Relaxed structures from a DFT study of B on C's site next to a vacancy of C in C (Fd-3m)

They can include metastable forms, forms that only their symmetry keeps from distorting, and reference structures, such as a clean host or a free molecule. Many lattices were held, and may come from another functional. Learned potentials proposed many of the starting structures, and made any amorphous part.

A supercell with the defect (1 B and 214 C atoms, net moment 1 μB), relaxed in HSE06:
215
Lattice="0 0 10.6793 0 -10.6793 0 10.6793 0 0" pbc="T T T"
C 0.443 -10.233 0.444
C 3.923 -10.156 0.405
C 7.573 -10.234 0.434
C 9.344 -8.455 0.442
C 2.209 -8.44 0.444
C 5.786 -8.447 0.435
C 0.442 -6.671 0.444
C 4.004 -6.673 0.445
C 7.564 -6.675 0.442
C 2.227 -4.892 0.445
C 5.786 -4.896 0.444
C 9.349 -4.898 0.443
C 0.448 -3.113 0.445
C 4.013 -3.112 0.447
C 7.581 -3.132 0.443
C 5.871 -1.42 0.396
C 2.226 -1.328 0.448
C 9.347 -1.336 0.445
C 3.103 -9.332 1.337
C 6.682 -9.338 1.286
C 10.233 -9.344 1.334
C 1.327 -7.557 1.335
C 4.892 -7.565 1.335
C 8.456 -7.564 1.332
C 3.114 -5.782 1.335
C 6.675 -5.786 1.334
C 10.236 -5.784 1.334
C 1.337 -4.002 1.333
C 4.897 -4.004 1.335
C 8.463 -4.013 1.334
C 3.133 -2.206 1.33
C 6.689 -2.237 1.334
C 10.237 -2.226 1.335
C 1.334 -0.442 1.336
C 8.455 -0.448 1.334
C 2.22 -10.229 2.223
C 9.343 -10.236 2.223
C 0.441 -8.453 2.224
C 7.565 -8.455 2.218
C 3.989 -8.442 2.229
C 2.219 -6.668 2.226
C 5.783 -6.676 2.223
C 9.345 -6.674 2.224
C 0.446 -4.894 2.226
C 4.006 -4.894 2.224
C 7.566 -4.898 2.224
C 2.223 -3.116 2.23
C 5.79 -3.118 2.22
C 9.351 -3.121 2.225
C 7.577 -1.35 2.228
C 0.445 -1.334 2.225
B 5.843 -10.174 2.29
C 3.956 -1.378 2.275
C 1.332 -9.343 3.116
C 4.847 -9.332 3.124
C 8.451 -9.348 3.111
C 3.105 -7.555 3.114
C 6.67 -7.568 3.111
C 10.232 -7.565 3.114
C 1.333 -5.782 3.115
C 4.894 -5.785 3.115
C 8.454 -5.787 3.114
C 3.116 -4.003 3.114
C 6.676 -4.007 3.114
C 10.237 -4.007 3.115
C 1.336 -2.224 3.114
C 4.907 -2.211 3.1
C 8.463 -2.235 3.113
C 6.686 -0.493 3.122
C 3.125 -0.432 3.103
C 10.234 -0.446 3.115
C 0.443 -10.234 4.005
C 3.993 -10.228 4.013
C 7.567 -10.242 4.006
C 2.221 -8.452 4.006
C 5.777 -8.452 4.007
C 9.341 -8.457 4.003
C 0.443 -6.674 4.005
C 4.002 -6.672 4.005
C 7.562 -6.678 4.003
C 2.224 -4.894 4.006
C 5.785 -4.896 4.004
C 9.345 -4.897 4.004
C 0.445 -3.116 4.006
C 4.001 -3.117 4.005
C 7.567 -3.119 4.005
C 2.221 -1.339 4.007
C 5.791 -1.345 4.012
C 9.347 -1.338 4.005
C 3.106 -9.345 4.901
C 6.671 -9.348 4.891
C 10.232 -9.345 4.894
C 1.332 -7.563 4.895
C 4.892 -7.562 4.897
C 8.452 -7.567 4.893
C 3.114 -5.783 4.895
C 6.674 -5.787 4.894
C 10.234 -5.785 4.894
C 1.336 -4.004 4.895
C 4.897 -4.004 4.894
C 8.455 -4.008 4.894
C 3.116 -2.223 4.893
C 6.673 -2.234 4.9
C 10.236 -2.226 4.895
C 1.334 -0.442 4.895
C 4.894 -0.445 4.893
C 8.457 -0.448 4.897
C 2.221 -10.233 5.789
C 5.783 -10.236 5.784
C 9.345 -10.236 5.786
C 0.443 -8.454 5.784
C 4.002 -8.454 5.786
C 7.562 -8.457 5.783
C 2.224 -6.674 5.785
C 5.783 -6.674 5.786
C 9.343 -6.676 5.783
C 0.445 -4.895 5.785
C 4.004 -4.893 5.785
C 7.565 -4.897 5.784
C 2.226 -3.114 5.786
C 5.786 -3.118 5.788
C 9.345 -3.116 5.784
C 0.446 -1.336 5.785
C 4.006 -1.333 5.785
C 7.565 -1.338 5.786
C 1.332 -9.344 6.676
C 4.893 -9.345 6.675
C 8.452 -9.346 6.674
C 3.113 -7.563 6.675
C 6.673 -7.567 6.674
C 10.233 -7.565 6.674
C 1.335 -5.784 6.675
C 4.895 -5.784 6.674
C 8.454 -5.786 6.673
C 3.116 -4.002 6.676
C 6.675 -4.008 6.675
C 10.235 -4.005 6.674
C 1.337 -2.224 6.676
C 4.896 -2.225 6.676
C 8.456 -2.227 6.674
C 3.115 -0.444 6.677
C 6.674 -0.446 6.675
C 10.236 -0.445 6.674
C 0.444 -10.233 7.564
C 4.005 -10.234 7.567
C 7.563 -10.236 7.565
C 2.223 -8.453 7.564
C 5.783 -8.457 7.566
C 9.343 -8.455 7.563
C 0.444 -6.674 7.564
C 4.003 -6.673 7.564
C 7.564 -6.676 7.563
C 2.225 -4.893 7.565
C 5.786 -4.896 7.563
C 9.345 -4.896 7.563
C 0.447 -3.115 7.565
C 4.007 -3.112 7.567
C 7.567 -3.117 7.563
C 2.228 -1.333 7.568
C 5.785 -1.335 7.567
C 9.347 -1.337 7.563
C 3.113 -9.343 8.455
C 6.672 -9.347 8.459
C 10.235 -9.344 8.451
C 1.334 -7.563 8.454
C 4.895 -7.563 8.453
C 8.454 -7.566 8.452
C 3.115 -5.782 8.455
C 6.675 -5.785 8.451
C 10.235 -5.785 8.454
C 1.337 -4.003 8.455
C 4.896 -4.007 8.453
C 8.456 -4.006 8.454
C 3.119 -2.221 8.462
C 6.677 -2.227 8.453
C 10.237 -2.225 8.454
C 1.334 -0.444 8.454
C 4.896 -0.445 8.461
C 8.458 -0.446 8.451
C 2.218 -10.229 9.341
C 9.348 -10.234 9.339
C 0.442 -8.453 9.342
C 7.564 -8.455 9.343
C 3.999 -8.45 9.342
C 2.224 -6.671 9.343
C 5.785 -6.672 9.34
C 9.344 -6.676 9.343
C 0.447 -4.894 9.344
C 4.006 -4.893 9.345
C 7.567 -4.898 9.342
C 2.228 -3.112 9.347
C 5.791 -3.123 9.339
C 9.349 -3.117 9.343
C 0.447 -1.334 9.345
C 7.573 -1.341 9.339
C 5.781 -10.24 9.355
C 4.013 -1.328 9.357
C 1.33 -9.34 10.234
C 4.895 -9.349 10.249
C 8.461 -9.348 10.226
C 3.111 -7.56 10.235
C 6.671 -7.559 10.227
C 10.233 -7.563 10.233
C 1.335 -5.782 10.234
C 4.895 -5.784 10.233
C 8.456 -5.786 10.232
C 3.118 -4 10.236
C 6.679 -4.01 10.233
C 10.237 -4.005 10.233
C 1.339 -2.222 10.236
C 4.905 -2.22 10.247
C 8.46 -2.229 10.233
C 3.121 -0.437 10.25
C 6.675 -0.447 10.244
C 10.236 -0.445 10.233
